Relaxed point defects in TiGe2O6 (C2/c)

Each is one defect in a periodic cell, named by the atoms that it adds and removes. Nearby atoms may have rearranged, and its site needn't be the most stable one. Unless it was free, the lattice is the bulk crystal's, which may come from another functional.

O in place of one Ti atom (Ge16O49Ti7, charge -6), loosely relaxed in r2SCAN:
72
Lattice="-9.9675 0 0.1298 -1.8167 8.89 5.2481 1.8167 8.89 -5.2481" pbc="T T T"
O -4.512 9.055 -4.889
O -7.247 8.104 -4.609
Ge -5.662 8.146 -3.888
Ge -1.574 8.347 -3.893
O -2.307 6.658 -3.771
O -6.394 10.546 -3.253
O -0.024 8.09 -3.118
O -2.745 9.137 -2.817
O -0.618 12.614 -2.372
O -0.524 4.517 -2.293
O -5.602 8.408 -2.156
O -3.312 5.132 -1.89
O -3.084 14.034 -1.882
O -8.276 9.416 -1.509
Ge -6.542 9.789 -1.482
Ge -1.384 13.897 -1.442
Ti -4.513 12.544 -1.306
O -5.978 2.441 -1.213
Ti -4.511 3.59 -1.232
Ge -1.664 5.397 -1.232
Ti -9.493 8.065 -1.206
Ge -2.516 9.736 -1.188
O -3.014 11.409 -1.207
Ge -7.378 14.253 -1.241
Ge -7.659 4.979 -1.008
O -8.343 6.59 -1.004
O -1.178 7.029 -0.966
O -5.843 11.362 -0.925
O -0.835 9.594 -0.63
O -5.718 14.044 -0.612
O -5.945 5.019 -0.541
O -3.605 8.814 -0.193
O -8.503 13.328 -0.206
O -8.515 3.709 -0.128
O -1.606 4.615 0.322
O -6.357 9.127 0.254
O -1.306 13.499 0.28
O -4.102 3.834 0.616
O -2.883 1.477 0.724
O -4.077 12.871 0.778
O -9.125 8.323 0.891
Ge -2.32 3.179 1.157
O -3.992 6.489 1.247
O -0.676 2.435 1.262
Ge -7.383 8.189 1.286
O -8.997 10.993 1.305
O -6.889 15.36 1.319
Ti -5.437 5.271 1.406
Ge -3.446 8.147 1.435
Ti -10.407 9.777 1.441
Ge -8.405 12.643 1.419
Ge -2.425 12.664 1.356
Ti -5.393 14.311 1.388
Ge -9.044 3.124 1.483
O -6.802 6.532 1.492
O -1.842 11.011 1.48
O -1.716 8.328 1.866
O -6.753 12.793 2.008
O -6.573 3.911 2.143
O -9.25 4.614 2.424
O -4.507 9.093 2.436
O -9.515 13.46 2.518
O -7.235 8.813 2.937
O -10.013 9.575 3.402
O -4.966 11.335 3.676
O -2.466 6.593 3.768
O -9.667 7.006 3.769
Ge -8.339 9.67 3.974
Ti -11.333 8.074 4.083
Ge -4.35 9.694 4.17
O -2.605 9.408 4.252
O -5.226 8.266 4.839

O in place of one Ti atom (Ge16O49Ti7, charge -1, atomic moments summing to 0.9 μB), loosely relaxed in r2SCAN:
72
Lattice="-9.9675 0 0.1298 -1.8167 8.89 5.2481 1.8167 8.89 -5.2481" pbc="T T T"
O -4.667 9.06 -4.779
O -7.368 8.101 -4.535
Ge -5.748 7.953 -3.926
Ge -1.555 8.198 -3.781
O -7.391 10.882 -3.625
O -8.706 10.957 -3.262
O 0.102 8.431 -3.236
O -2.631 9.296 -2.905
O -0.541 4.425 -2.27
O -0.511 13.198 -2.294
O -5.571 8.318 -2.219
O -3.309 5.127 -1.99
O -3.271 13.904 -1.959
O -1.237 7.187 -1.561
Ge -1.657 5.516 -1.447
O -8.128 9.444 -1.392
O -2.952 2.547 -1.26
Ti -4.502 3.503 -1.31
O -8.261 6.678 -1.253
Ti -9.418 8.148 -1.287
Ge -1.627 14.199 -1.325
Ge -7.564 5.081 -1.214
Ge -2.445 9.694 -1.214
O -2.927 11.398 -1.191
Ti -4.505 12.317 -1.2
Ge -6.411 9.354 -1.082
Ge -7.535 14.092 -1.145
O -5.707 10.976 -1.045
O -5.832 13.788 -0.651
O -5.883 4.922 -0.601
O -0.78 9.561 -0.617
O -3.617 8.803 -0.258
O -8.526 3.958 -0.232
O -8.512 12.947 -0.229
O -1.539 5.25 0.305
O -1.446 13.697 0.337
O -6.287 8.6 0.495
O -4.084 3.877 0.703
O -4.095 12.745 0.747
O -1.299 2.601 0.814
O -9.221 8.12 0.831
Ge -2.412 4.068 1.236
O -6.978 15.178 1.215
O -4.131 15.486 1.221
O -4.203 6.562 1.289
Ti -5.418 14.208 1.304
Ti -5.463 5.273 1.365
O -7.101 6.133 1.43
Ge -7.581 7.846 1.421
Ge -3.5 8.2 1.396
O -8.834 10.708 1.426
O -1.723 11.029 1.435
Ge -8.353 12.389 1.421
Ge -2.407 12.636 1.356
Ge -8.377 3.705 1.479
Ti -10.408 9.697 1.47
O -1.796 8.3 1.882
O -6.688 12.627 2.016
O -6.723 3.592 2.066
O -9.504 4.601 2.431
O -4.546 9.218 2.364
O -9.464 13.323 2.412
O -7.35 8.339 3.096
O -9.986 9.424 3.412
O -9.99 6.795 3.913
O -2.97 6.982 3.865
Ti -1.443 8.093 4.016
Ge -8.312 9.484 4.015
Ge -4.22 9.742 4.015
O -7.586 11.098 4.022
O -2.512 9.618 4.293
O -5.301 8.872 5.081

O in place of one Ti atom (Ge16O49Ti7, charge -3, atomic moments summing to 0.9 μB), loosely relaxed in r2SCAN:
72
Lattice="-9.9675 0 0.1298 -1.8167 8.89 5.2481 1.8167 8.89 -5.2481" pbc="T T T"
O -4.508 8.877 -4.93
O -0.55 10.462 -4.263
Ge -5.685 8.057 -3.908
Ge -1.564 8.038 -3.829
O -6.557 10.446 -3.367
O 0.081 8.067 -3.255
O -2.636 9.147 -2.953
O -0.541 4.444 -2.194
O -5.603 8.348 -2.19
O -0.508 13.228 -2.187
O -3.235 14.057 -1.885
O -3.294 5.017 -1.844
O -8.303 9.462 -1.573
Ge -6.554 9.716 -1.544
O -3.172 2.274 -1.295
Ge -1.658 5.517 -1.33
O -1.287 7.198 -1.264
Ti -9.453 8.076 -1.295
Ge -2.448 9.696 -1.298
O -2.93 11.399 -1.343
Ge -1.594 14.278 -1.262
Ti -4.483 3.486 -1.17
Ti -4.421 12.457 -1.193
Ge -7.514 14.046 -1.225
O -5.96 2.384 -1.062
O -8.345 6.581 -1.124
O -5.727 11.25 -1.074
Ge -7.639 4.984 -1.042
O -0.786 9.621 -0.683
O -5.833 13.891 -0.575
O -5.926 4.976 -0.505
O -3.598 8.873 -0.274
O -8.516 3.806 -0.055
O -8.551 13.182 -0.083
O -6.358 9.108 0.194
O -1.404 5.114 0.38
O -1.455 13.816 0.418
O -9.077 16.895 0.602
O -4.044 3.886 0.737
O -9.151 8.249 0.814
O -4.06 12.716 0.773
O -1.426 2.513 1.113
O -3.991 6.488 1.21
Ge -7.429 8.258 1.25
Ge -2.391 4.069 1.347
Ge -3.415 8.161 1.323
Ti -5.492 5.404 1.379
O -6.843 6.57 1.436
Ti -10.391 9.743 1.386
O -8.826 10.79 1.385
O -1.675 11.11 1.409
Ge -2.394 12.706 1.411
Ti -5.5 14.149 1.386
O -6.894 15.261 1.389
O -4.084 15.307 1.429
Ge -8.379 12.47 1.499
Ge -8.262 3.269 1.609
O -1.715 8.338 1.802
O -6.643 3.872 2.109
O -6.714 12.649 2.106
O -4.53 9.034 2.345
O -9.442 4.195 2.543
O -9.52 13.289 2.551
O -7.211 8.781 2.917
O -9.972 9.47 3.38
O -9.938 6.74 3.693
O -2.881 7.025 3.826
Ge -4.233 9.532 4.024
Ge -8.312 9.609 3.981
Ti -11.318 8.108 4.073
O -2.503 9.595 4.196
O -5.274 8.445 4.951

O in place of one Ti atom (Ge16O49Ti7, charge -5, atomic moments summing to 0.9 μB), loosely relaxed in r2SCAN:
72
Lattice="-9.9675 0 0.1298 -1.8167 8.89 5.2481 1.8167 8.89 -5.2481" pbc="T T T"
O -4.568 9.063 -4.86
O -7.307 8.018 -4.598
Ge -5.717 8.122 -3.891
Ge -1.551 8.357 -3.868
O -2.3 6.659 -3.762
O -6.632 10.551 -3.266
O -0.023 8.014 -3.083
O -2.752 9.133 -2.827
O -0.563 12.531 -2.37
O -0.49 4.549 -2.317
O -5.657 8.44 -2.172
O -3.084 13.902 -1.971
O -3.28 5.078 -1.887
O -8.388 9.53 -1.467
Ge -6.641 9.767 -1.469
Ge -1.372 13.81 -1.468
Ti -4.547 12.498 -1.265
O -5.984 2.419 -1.178
Ti -4.517 3.529 -1.242
Ge -1.639 5.381 -1.24
Ti -9.51 8.081 -1.181
Ge -2.545 9.7 -1.189
O -3.067 11.373 -1.221
Ge -7.357 14.328 -1.201
Ge -7.572 5.099 -1.067
O -8.246 6.715 -1.022
O -5.877 11.33 -0.959
O -1.173 7.008 -0.902
O -5.862 5.045 -0.562
O -0.876 9.585 -0.603
O -5.702 14.046 -0.589
O -3.648 8.793 -0.198
O -8.495 13.378 -0.209
O -8.44 3.899 -0.138
O -6.386 9.093 0.237
O -1.61 4.603 0.333
O -1.318 13.416 0.251
O -4.096 3.751 0.636
O -2.665 1.426 0.802
O -4.086 12.85 0.765
O -9.137 8.322 0.926
O -0.452 2.789 0.983
Ge -2.335 3.161 1.154
O -3.981 6.441 1.2
Ge -7.397 8.193 1.312
O -9.057 11.043 1.303
Ti -5.411 5.298 1.369
Ge -3.431 8.116 1.411
Ge -2.438 12.637 1.366
Ge -8.402 12.672 1.4
Ti -5.386 14.319 1.411
O -6.9 15.348 1.353
O -6.767 6.536 1.504
Ti -10.425 9.791 1.463
O -1.906 10.975 1.522
Ge -8.623 3.373 1.562
O -1.718 8.283 1.859
O -6.749 12.761 2.016
O -6.797 3.86 2.125
O -4.552 8.946 2.442
O -9.329 4.735 2.459
O -9.472 13.564 2.476
O -7.233 8.85 2.944
O -10.045 9.59 3.407
O -2.452 6.513 3.734
O -4.97 11.255 3.706
O -9.6 7.1 3.819
Ti -1.379 8.021 3.952
Ge -8.375 9.643 3.992
Ge -4.332 9.626 4.13
O -2.598 9.369 4.221
O -5.281 8.296 4.867

O in place of one Ge atom (Ge15O49Ti8, charge +2), loosely relaxed in r2SCAN:
72
Lattice="-9.9675 0 0.1298 -1.8167 8.89 5.2481 1.8167 8.89 -5.2481" pbc="T T T"
O -4.399 8.808 -4.941
O -7.152 8.456 -4.516
O -6.906 9.905 -4.216
Ge -1.755 8.252 -3.935
Ti 1.2 9.741 -3.878
Ge -5.485 8.047 -3.837
O 0.19 11.183 -3.798
O -0.04 8.351 -3.365
O -2.651 9.383 -2.946
O -0.505 4.316 -2.156
O -0.498 13.282 -2.184
O -5.518 8.319 -2.142
O -3.261 5.086 -1.88
O -8.183 9.444 -1.881
O -3.287 14.102 -1.862
O -8.321 6.737 -1.35
O -1.169 7.03 -1.365
Ti 0.36 8.022 -1.35
Ti -4.586 12.461 -1.359
Ge -1.609 5.333 -1.255
Ge -6.498 9.511 -1.257
Ge -2.479 9.865 -1.263
O -5.809 11.11 -1.295
Ti -4.507 3.486 -1.205
O -2.964 11.546 -1.221
Ge -1.634 14.235 -1.237
O -2.902 2.584 -1.126
Ge -7.497 5.241 -0.93
O -0.807 9.603 -0.689
O -5.788 4.891 -0.576
O -5.876 13.83 -0.555
Ge -7.546 14.403 -0.437
O -3.591 8.874 -0.338
O -8.507 3.923 0.007
O -8.617 13.105 0.009
O -1.443 4.959 0.45
O -6.438 8.926 0.389
O -1.475 13.836 0.462
O -9.226 8.2 0.705
O -4.099 3.895 0.795
O -4.089 12.774 0.843
O -7.109 6.203 0.958
O -7.125 15.176 1.205
O -4.223 6.655 1.316
Ge -7.563 7.9 1.254
Ge -3.555 8.27 1.297
O -4.252 15.518 1.334
O -8.63 3.935 1.412
Ge -2.432 3.868 1.407
Ti -5.434 5.252 1.41
Ti -10.378 9.804 1.394
O -8.829 10.765 1.413
O -1.707 11.067 1.392
Ge -2.382 12.683 1.415
Ti -5.313 14.057 1.441
Ge -8.429 12.456 1.65
O -9.128 4.964 1.89
O -1.843 8.375 1.895
O -6.582 3.856 2.073
O -6.715 12.697 2.116
O -4.45 9.408 2.286
O -9.52 13.238 2.777
O -7.37 8.239 2.954
O -9.954 9.424 3.357
Ti -1.451 8.094 3.74
O -10.067 6.801 3.897
Ge -8.253 9.424 3.91
O -2.878 7.013 3.982
Ge -4.288 9.781 3.977
O -7.523 11.021 4.006
O -2.635 9.534 4.619
O -5.391 8.767 4.891

O in place of one Ge atom (Ge15O49Ti8, charge -2), loosely relaxed in r2SCAN:
72
Lattice="-9.9675 0 0.1298 -1.8167 8.89 5.2481 1.8167 8.89 -5.2481" pbc="T T T"
O -4.549 8.761 -4.89
O -7.404 8.082 -4.52
Ge -5.743 7.914 -3.902
Ge -1.691 8.291 -3.826
Ti -8.492 9.76 -3.753
O 0.015 8.393 -3.316
O -6.856 10.276 -3.331
O -2.65 9.406 -2.858
O -0.531 4.469 -2.328
O -0.457 13.374 -2.325
O -5.609 8.215 -2.183
O -3.335 5.14 -1.998
O -3.256 14.146 -1.842
O -8.34 9.419 -1.705
O -1.278 7.137 -1.507
Ge -6.528 9.589 -1.489
Ge -1.677 5.428 -1.42
O -2.849 2.614 -1.302
Ti -4.488 3.487 -1.278
O -8.367 6.687 -1.303
Ti 0.389 8.031 -1.317
Ti -4.483 12.446 -1.346
Ge -7.54 14.001 -1.277
Ge -1.59 14.235 -1.298
Ge -2.477 9.849 -1.167
O -5.619 11.064 -1.107
O -2.802 11.567 -1.064
Ge -7.572 5.154 -0.866
O -5.862 13.835 -0.713
O -5.835 4.808 -0.574
O -0.826 9.577 -0.569
O -3.596 8.876 -0.235
O -8.528 13.012 -0.188
O -8.829 4.156 0.07
O -6.468 8.957 0.23
O -1.528 5.069 0.279
O -1.361 13.68 0.354
O -4.011 3.868 0.7
O -9.203 8.182 0.765
O -4.121 12.85 0.752
O -7.047 6.205 1.027
Ge -7.483 7.93 1.198
O -7.098 15.097 1.249
O -4.278 15.595 1.227
Ge -2.311 3.863 1.279
O -4.16 6.575 1.278
Ge -2.44 12.656 1.301
Ti -5.465 14.207 1.309
O -1.537 2.301 1.362
O -8.643 3.951 1.442
Ti -5.417 5.16 1.403
Ge -3.495 8.187 1.378
O -8.921 10.862 1.416
Ti -10.395 9.796 1.484
O -1.765 11.042 1.527
Ge -8.426 12.56 1.526
O -1.802 8.347 1.962
O -6.719 12.636 2.045
O -6.322 3.692 2.094
O -9.573 4.864 2.183
O -4.475 9.224 2.407
O -9.488 13.284 2.728
O -7.316 8.289 2.92
O -9.92 9.406 3.418
O -10.055 6.725 3.916
Ti -1.379 8.003 3.908
O -2.931 7.037 3.971
Ge -8.214 9.383 3.968
Ge -4.209 9.804 4.038
O -7.452 10.971 4.045
O -2.535 9.604 4.598
O -5.386 8.97 5.041

O in place of one Ge atom (Ge15O49Ti8, charge -4), loosely relaxed in r2SCAN:
72
Lattice="-9.9675 0 0.1298 -1.8167 8.89 5.2481 1.8167 8.89 -5.2481" pbc="T T T"
O -4.534 9.049 -4.847
O -7.359 7.964 -4.566
Ge -5.746 8.261 -3.823
Ge -1.602 8.293 -3.83
Ti -8.474 9.881 -3.715
O -6.657 10.019 -3.413
O 0.1 8.403 -3.264
O -8.52 11.929 -3.262
O -2.654 9.254 -2.79
O -0.503 4.57 -2.462
O -0.445 13.347 -2.411
O -5.559 8.181 -2.055
O -3.305 5.267 -2.009
O -3.265 14.134 -1.875
O -8.258 9.421 -1.673
O -2.865 2.75 -1.379
Ge -1.63 5.424 -1.432
O -1.19 7.129 -1.38
Ge -6.469 9.554 -1.366
Ti -4.515 12.485 -1.425
Ge -7.615 13.769 -1.385
Ge -1.586 14.226 -1.409
O -5.661 2.342 -1.196
Ti -4.457 3.719 -1.239
O -2.837 11.552 -1.183
Ge -7.679 4.877 -1.132
O -8.373 6.583 -1.125
Ti -9.494 7.977 -1.126
Ge -2.46 9.845 -1.146
O -5.641 11.086 -1.127
O -5.933 13.853 -0.762
O -5.896 5.013 -0.605
O -0.797 9.611 -0.548
O -8.455 3.569 -0.422
O -8.525 12.765 -0.27
O -3.586 8.979 -0.125
O -1.39 4.928 0.225
O -1.337 13.635 0.226
O -6.438 9.026 0.367
O -3.962 4.028 0.651
O -4.135 12.883 0.66
O -9.173 8.253 0.827
O -2.144 1.933 1.031
Ge -2.218 3.716 1.221
Ge -2.467 12.706 1.199
Ti -5.485 14.345 1.237
O -6.872 15.449 1.201
O -4.067 15.551 1.22
O -4.182 6.684 1.326
Ti -5.514 5.28 1.353
O -7.017 6.364 1.443
Ge -7.477 8.052 1.372
Ge -3.518 8.285 1.5
Ti -10.437 9.81 1.519
O -1.762 11.098 1.47
Ge -8.354 12.526 1.464
O -8.895 10.852 1.626
O -6.42 3.78 2.031
O -1.773 8.383 1.973
O -6.676 12.785 1.989
O -9.248 3.939 2.327
O -9.326 13.691 2.319
O -4.347 9.386 2.57
O -7.318 8.578 3.035
O -9.961 9.374 3.464
O -10.114 6.507 3.727
O -2.917 7.028 3.921
Ge -8.28 9.674 4.017
Ti -11.279 7.909 4.064
Ge -4.164 9.992 4.257
O -2.457 9.612 4.687
O -5.336 8.903 5.02

O in place of one Ge atom (Ge15O49Ti8, charge +1, atomic moments summing to 0.9 μB), loosely relaxed in r2SCAN:
72
Lattice="-9.9675 0 0.1298 -1.8167 8.89 5.2481 1.8167 8.89 -5.2481" pbc="T T T"
O -4.404 8.821 -4.938
O -7.148 8.475 -4.536
O -6.9 9.917 -4.224
Ge -5.488 7.956 -3.909
Ge -1.736 8.249 -3.932
Ti 1.216 9.773 -3.888
O 0.214 11.225 -3.8
O -0.015 8.369 -3.378
O -2.632 9.374 -2.935
O -7.722 4.314 -2.399
O -0.53 4.321 -2.17
O -5.512 8.217 -2.203
O -0.478 13.338 -2.203
O -3.287 5.121 -1.916
O -8.143 9.414 -1.897
O -3.273 14.113 -1.824
O -1.151 7.048 -1.421
Ti 0.405 8.006 -1.354
Ti -4.528 12.422 -1.426
Ge -1.631 5.359 -1.29
O -8.307 6.702 -1.299
Ge -6.438 9.445 -1.3
Ge -2.447 9.855 -1.251
O -5.721 11.023 -1.326
O -2.899 2.614 -1.166
Ti -4.52 3.515 -1.212
O -2.878 11.545 -1.184
Ge -1.62 14.244 -1.221
Ge -7.577 5.158 -0.796
O -0.776 9.593 -0.68
O -5.836 13.769 -0.616
Ge -7.518 14.314 -0.648
O -5.833 4.844 -0.54
O -3.564 8.851 -0.34
O -8.625 13.106 -0.023
O -8.846 4.148 0.132
O -1.516 5.056 0.426
O -6.403 8.868 0.352
O -1.45 13.808 0.47
O -9.194 8.214 0.705
O -4.081 3.883 0.785
O -4.099 12.762 0.846
O -7.109 6.168 1.025
O -7.101 15.113 1.053
Ge -7.533 7.87 1.248
O -4.215 6.638 1.336
Ge -3.554 8.247 1.299
O -4.255 15.522 1.298
Ge -2.416 3.907 1.388
Ti -5.44 5.206 1.441
Ti -10.355 9.819 1.393
O -8.844 10.819 1.406
O -1.708 11.056 1.409
Ge -2.398 12.669 1.407
Ti -5.334 14.056 1.392
O -8.853 4.021 1.57
Ge -8.458 12.524 1.652
O -1.84 8.371 1.9
O -6.459 3.765 2.057
O -6.736 12.714 2.11
O -9.314 5.071 2.201
O -4.441 9.404 2.283
O -7.346 8.255 2.944
O -9.937 9.439 3.354
Ti -1.449 8.11 3.741
O -10.066 6.845 3.922
Ge -8.235 9.427 3.91
O -2.869 7.029 4.023
Ge -4.287 9.808 3.973
O -7.499 11.017 4.005
O -2.636 9.567 4.614
O -5.386 8.806 4.905

O in place of one Ge atom (Ge15O49Ti8, charge -1, atomic moments summing to 0.9 μB), loosely relaxed in r2SCAN:
72
Lattice="-9.9675 0 0.1298 -1.8167 8.89 5.2481 1.8167 8.89 -5.2481" pbc="T T T"
O -4.531 8.854 -4.939
Ge -5.827 8.235 -3.916
Ge -1.676 8.319 -3.88
O 0.345 11.104 -3.918
Ti -8.495 9.635 -3.811
O -6.712 9.979 -3.54
O 0.023 8.351 -3.333
O -2.612 9.44 -2.908
O -7.702 4.416 -2.462
O -0.53 4.453 -2.243
O -5.601 8.124 -2.167
O -0.498 13.135 -2.25
O -3.295 5.156 -1.916
O -3.259 14.097 -1.861
O -8.274 9.403 -1.769
O -1.229 7.111 -1.353
Ge -6.492 9.491 -1.412
Ti -4.576 12.451 -1.375
O -2.843 2.628 -1.252
Ti -4.495 3.506 -1.256
Ge -1.64 5.411 -1.286
O -8.361 6.702 -1.265
Ti 0.393 8.037 -1.311
Ge -1.588 14.143 -1.306
Ge -2.482 9.873 -1.206
O -5.713 11.054 -1.193
O -2.916 11.563 -1.111
Ge -7.56 5.178 -0.821
O -5.82 4.798 -0.556
O -0.819 9.626 -0.62
O -5.841 13.841 -0.599
Ge -7.497 14.468 -0.497
O -3.599 8.86 -0.313
O -8.751 4.016 -0.056
O -8.607 13.193 -0.018
O -6.447 8.93 0.297
O -1.508 4.984 0.404
O -1.429 13.758 0.397
O -9.266 16.81 0.618
O -4.042 3.816 0.744
O -9.207 8.224 0.751
O -4.132 12.844 0.838
O -7.076 6.178 0.986
O -7.043 15.298 1.063
Ge -7.511 7.897 1.21
Ge -2.346 3.737 1.317
O -4.208 6.596 1.264
Ge -3.53 8.205 1.315
O -4.2 15.591 1.313
O -8.863 3.878 1.419
Ti -5.422 5.152 1.416
Ti -10.409 9.821 1.443
O -8.895 10.855 1.416
Ge -2.434 12.699 1.374
Ti -5.353 14.204 1.403
O -1.759 11.079 1.48
Ge -8.461 12.545 1.627
O -1.828 8.381 1.887
O -9.259 4.932 2.024
O -6.47 3.757 2.08
O -6.743 12.769 2.091
O -4.46 9.306 2.329
O -7.33 8.259 2.925
O -9.948 9.424 3.373
O -10.008 6.756 3.693
O -2.89 6.932 3.824
Ti -1.414 7.98 3.8
Ge -8.239 9.415 3.899
O -7.456 10.995 3.947
Ge -4.214 9.818 3.982
O -2.554 9.534 4.56
O -5.361 8.91 4.965

O in place of one Ge atom (Ge15O49Ti8, charge -3, atomic moments summing to 0.8 μB), loosely relaxed in r2SCAN:
72
Lattice="-9.9675 0 0.1298 -1.8167 8.89 5.2481 1.8167 8.89 -5.2481" pbc="T T T"
O -4.501 9.002 -4.863
Ge -5.744 8.241 -3.852
Ge -1.607 8.286 -3.851
Ti -8.491 9.954 -3.692
O -6.669 10.014 -3.49
O 0.087 8.44 -3.263
O -8.529 11.942 -3.242
O -2.662 9.242 -2.815
O -0.506 4.43 -2.314
O -0.529 13.26 -2.335
O -5.586 8.188 -2.086
O -3.292 5.225 -1.989
O -3.287 14.149 -1.859
O -8.265 9.51 -1.683
O -2.91 2.685 -1.376
Ge -1.637 5.402 -1.373
O -1.13 7.083 -1.375
Ge -6.474 9.554 -1.376
Ti -4.516 12.475 -1.417
Ge -7.596 13.797 -1.35
Ti -4.448 3.659 -1.254
O -8.252 6.76 -1.259
Ti 0.443 8.069 -1.298
Ge -1.61 14.228 -1.348
O -5.734 2.33 -1.225
Ge -7.542 5.148 -1.152
Ge -2.471 9.842 -1.176
O -5.662 11.094 -1.156
O -2.856 11.546 -1.222
O -5.914 13.837 -0.729
O -5.852 5.041 -0.633
O -0.802 9.603 -0.587
O -8.573 3.987 -0.253
O -3.574 8.936 -0.163
O -8.594 12.93 -0.198
O -1.462 4.954 0.308
O -1.404 13.72 0.319
O -6.432 9.041 0.355
O -4.015 4.009 0.646
O -9.141 16.763 0.638
O -4.124 12.846 0.702
O -9.171 8.24 0.789
O -2.156 1.954 1.046
O -6.858 15.422 1.226
O -4.043 15.528 1.245
Ge -2.288 3.718 1.268
O -7.045 6.326 1.309
O -4.188 6.682 1.342
Ge -7.473 8.029 1.319
Ge -2.465 12.696 1.279
Ti -5.463 14.328 1.252
Ti -5.487 5.28 1.395
Ge -3.488 8.276 1.476
Ti -10.418 9.784 1.496
O -8.858 10.8 1.515
O -1.729 11.09 1.45
Ge -8.351 12.481 1.478
O -1.749 8.371 1.945
O -6.45 3.799 2.027
O -6.693 12.782 2.007
O -9.25 3.93 2.373
O -9.466 13.438 2.44
O -4.311 9.388 2.538
O -7.289 8.501 3.001
O -9.931 9.387 3.445
O -10.044 6.535 3.646
O -2.881 7.009 3.901
Ti -11.242 7.887 4.044
Ge -8.233 9.601 3.992
Ge -4.129 9.94 4.231
O -2.43 9.627 4.7
O -5.315 8.87 4.991

Ti in place of one O atom (Ge16O47Ti9, charge -4), loosely relaxed in r2SCAN:
72
Lattice="-9.9675 0 0.1298 -1.8167 8.89 5.2481 1.8167 8.89 -5.2481" pbc="T T T"
O -4.59 9.027 -4.997
O -7.259 8.167 -4.538
Ge -5.616 8.197 -3.859
Ti -8.527 9.695 -3.897
O -5.027 6.54 -3.773
Ge -1.512 7.999 -3.792
O 0.25 8.196 -3.489
O -2.639 9.183 -3.06
O 0.362 10.746 -3.031
O -0.421 13.244 -2.287
O -0.533 4.454 -2.218
O -5.653 8.833 -2.248
O -3.211 5.25 -1.865
O -3.246 13.951 -1.851
O -1.215 7.273 -1.813
Ge -2.542 9.672 -1.388
Ge -7.475 5.169 -1.275
Ge -1.571 5.623 -1.34
O -8.057 6.825 -1.338
Ti -9.388 8.135 -1.349
O -2.952 11.368 -1.29
Ge -1.578 14.061 -1.264
O -3.006 2.511 -1.227
Ge -6.903 9.745 -1.232
Ti -4.42 3.713 -1.119
Ti -9.22 10.928 -1.102
Ti -4.503 12.409 -1.145
Ge -7.54 13.904 -1.145
O -1.1 15.754 -1.085
O -5.692 11.14 -1.015
O -5.795 2.459 -0.9
O -0.84 9.573 -0.833
O -5.845 5.112 -0.558
O -5.848 13.908 -0.587
O -3.52 8.662 -0.339
O -8.534 4.258 -0.181
O -8.31 12.678 -0.128
O -6.435 8.797 0.266
O -1.403 13.377 0.349
O -1.558 5.669 0.403
O -4.016 4.12 0.741
O -9.264 8.167 0.803
O -4.136 12.703 0.798
O -9.57 10.901 0.864
Ge -2.063 3.973 1.112
O -4.008 15.305 1.125
O -8.781 1.877 1.21
Ge -7.56 7.981 1.331
Ti -0.641 9.591 1.347
Ge -8.288 3.54 1.395
Ti -5.456 5.294 1.427
O -4.265 6.65 1.437
Ge -3.557 8.223 1.351
Ti -5.484 14.215 1.404
O -7.063 6.304 1.526
Ge -2.487 12.533 1.457
O -2.101 10.824 1.589
Ge -8.199 11.974 1.722
O -1.908 8.165 2.01
O -6.661 3.735 2.072
O -6.563 12.832 2.209
O -4.54 9.302 2.315
O -9.319 13.294 2.401
O -9.461 4.269 2.499
O -7.304 8.694 2.935
O -9.993 9.488 3.318
O -10.067 6.608 3.944
Ge -8.301 9.776 3.905
Ti -1.441 7.915 3.977
Ge -4.341 9.72 4.007
O -2.633 9.533 4.507
O -5.299 8.704 5.04

Ge in place of one O atom (Ge17O47Ti8, charge +2), loosely relaxed in r2SCAN:
72
Lattice="-9.9675 0 0.1298 -1.8167 8.89 5.2481 1.8167 8.89 -5.2481" pbc="T T T"
O -4.412 8.693 -4.904
O -7.248 8.459 -4.497
Ge -5.649 8.003 -3.86
Ge -1.832 8.394 -3.907
Ti 1.257 9.67 -3.92
O -2.526 6.786 -3.844
O 0.198 11.108 -3.836
O -0.067 8.41 -3.367
O -2.563 9.642 -2.897
O -0.562 4.099 -2.361
O -7.705 4.162 -2.342
O -5.359 8.765 -2.316
O -0.476 13.293 -2.222
O -3.262 5.094 -1.887
O -8.116 9.495 -1.942
O -3.25 13.973 -1.859
O -8.053 6.846 -1.505
Ge -9.081 2.955 -1.444
Ge -1.581 5.19 -1.361
O -0.911 6.819 -1.44
Ti 0.458 7.967 -1.425
Ge -6.461 9.599 -1.256
O -2.851 2.597 -1.216
Ti -4.495 3.45 -1.228
Ge -2.45 9.841 -1.153
Ti -4.656 12.594 -1.166
Ge -1.589 14.232 -1.24
O -8.244 15.603 -1.159
O -5.884 11.256 -1.121
Ge -7.657 13.941 -1.102
Ge -7.412 5.355 -0.825
O -0.765 9.509 -0.652
O -2.968 11.5 -0.729
O -5.733 4.838 -0.554
O -5.955 13.918 -0.502
O -3.451 8.656 -0.326
O -8.61 4.297 -0.022
O -8.704 13.106 0.036
O -1.423 4.856 0.343
O -6.335 8.944 0.353
O -1.506 13.713 0.43
O -9.102 8.136 0.648
O -4.072 3.818 0.826
O -4.232 12.896 0.82
O -6.989 6.224 0.934
Ge -2.531 12.423 1.054
Ge -7.434 7.911 1.234
Ge -2.367 3.815 1.384
Ti -5.365 5.185 1.428
O -4.171 6.567 1.38
Ge -3.42 8.161 1.358
Ti -10.264 9.631 1.401
O -8.78 10.711 1.418
O -1.557 11.003 1.529
Ti -5.53 14.292 1.485
Ge -8.471 3.238 1.611
Ge -8.421 12.428 1.613
O -7.163 15.181 1.577
O -1.731 8.276 1.964
O -6.744 12.665 2.14
O -6.755 3.867 2.172
O -4.353 9.343 2.273
O -9.501 4.403 2.543
O -7.232 8.197 2.94
O -9.828 9.287 3.348
O -2.908 7.023 4.014
Ti -11.318 7.996 4.044
Ge -8.133 9.312 3.958
Ge -4.255 9.783 3.96
O -7.476 10.948 4.064
O -2.612 9.559 4.616
O -5.425 8.881 4.912
